Relaxed structures: In0.625Ga0.375As/In0.3125Ga0.6875As on InP(001)

Each layer is strained to the substrate's lattice, and an alloy is one quasirandom cell.

A superlattice of the two layers (As48Ga22In26), relaxed in r2SCAN:
96
Lattice="8.3226 0 0 0 8.3226 0 0 0 34.9859" pbc="T T T"
In 0.041 8.298 0.738
In 0.038 4.18 0.795
Ga 4.124 4.179 0.757
In 4.125 8.303 0.802
As 6.127 4.161 2.163
As 6.262 0 2.277
As 2.2 4.185 2.264
As 2.064 8.306 2.378
In 6.206 2.119 3.783
In 6.205 6.204 3.784
In 2.123 2.12 3.861
In 2.123 6.207 3.902
As 8.293 2.192 5.334
As 8.283 6.132 5.347
As 4.2 2.077 5.449
As 4.211 6.245 5.463
Ga 4.212 0.002 6.802
In 8.272 0.004 6.778
Ga 4.202 4.158 6.788
Ga 8.273 4.159 6.775
As 2.073 4.161 8.034
As 2.183 -0.001 8.137
As 6.239 4.159 8.215
As 6.137 0.001 8.321
In 2.11 2.116 9.632
Ga 6.204 2.113 9.632
In 2.11 6.206 9.634
Ga 6.204 6.207 9.634
As 8.217 2.065 11.016
As 8.218 6.255 11.023
As 4.262 2.19 11.122
As 4.26 6.134 11.128
In 4.206 0.004 12.565
In 8.264 0.003 12.611
Ga 4.219 4.159 12.577
In 8.279 4.157 12.557
As 2.182 4.147 13.944
As 2.098 0.014 14.083
As 6.15 4.159 14.07
As 6.209 0.003 14.209
In 2.128 2.13 15.61
In 2.126 6.194 15.56
In 6.192 2.128 15.699
In 6.191 6.195 15.692
As 0.026 2.104 17.146
As 0.044 6.212 17.106
As 4.13 2.192 17.296
As 4.105 6.137 17.255
In 0.038 4.176 18.706
Ga 4.118 4.184 18.733
In 0.046 8.301 18.651
In 4.119 8.31 18.705
As 6.152 4.253 20.107
As 2.164 4.159 20.245
As 6.258 8.23 20.165
As 2.068 0.004 20.306
Ga 2.094 2.092 21.635
In 6.232 2.094 21.583
Ga 2.094 6.232 21.615
Ga 6.23 6.23 21.551
As 4.189 6.244 22.946
As 8.297 6.227 22.928
As 0.082 2.088 23.044
As 4.082 2.078 23.063
Ga 4.168 4.195 24.335
Ga 8.318 4.193 24.333
Ga 4.167 8.287 24.341
Ga 8.318 8.285 24.338
As 2.08 4.264 25.638
As 6.229 0.002 25.72
As 6.245 4.161 25.698
As 2.093 8.22 25.66
In 2.097 2.093 27.09
Ga 6.229 2.096 27.084
Ga 2.094 6.229 27.067
Ga 6.232 6.23 27.068
As 4.152 6.158 28.437
As 0.012 6.253 28.372
As 8.222 2.065 28.493
As 4.264 2.177 28.557
Ga 4.171 4.209 29.946
In 0.003 4.2 29.963
In 0.005 8.278 30.015
In 4.169 8.289 29.959
As 2.187 4.166 31.421
As 6.145 4.277 31.392
As 6.222 8.206 31.532
As 2.115 0.004 31.559
Ga 2.132 2.125 32.849
Ga 2.124 6.206 32.843
In 6.21 2.121 32.869
Ga 6.201 6.197 32.898
As 0.018 6.208 34.149
As 0.117 2.105 34.225
As 4.143 6.155 34.28
As 4.061 2.168 34.352
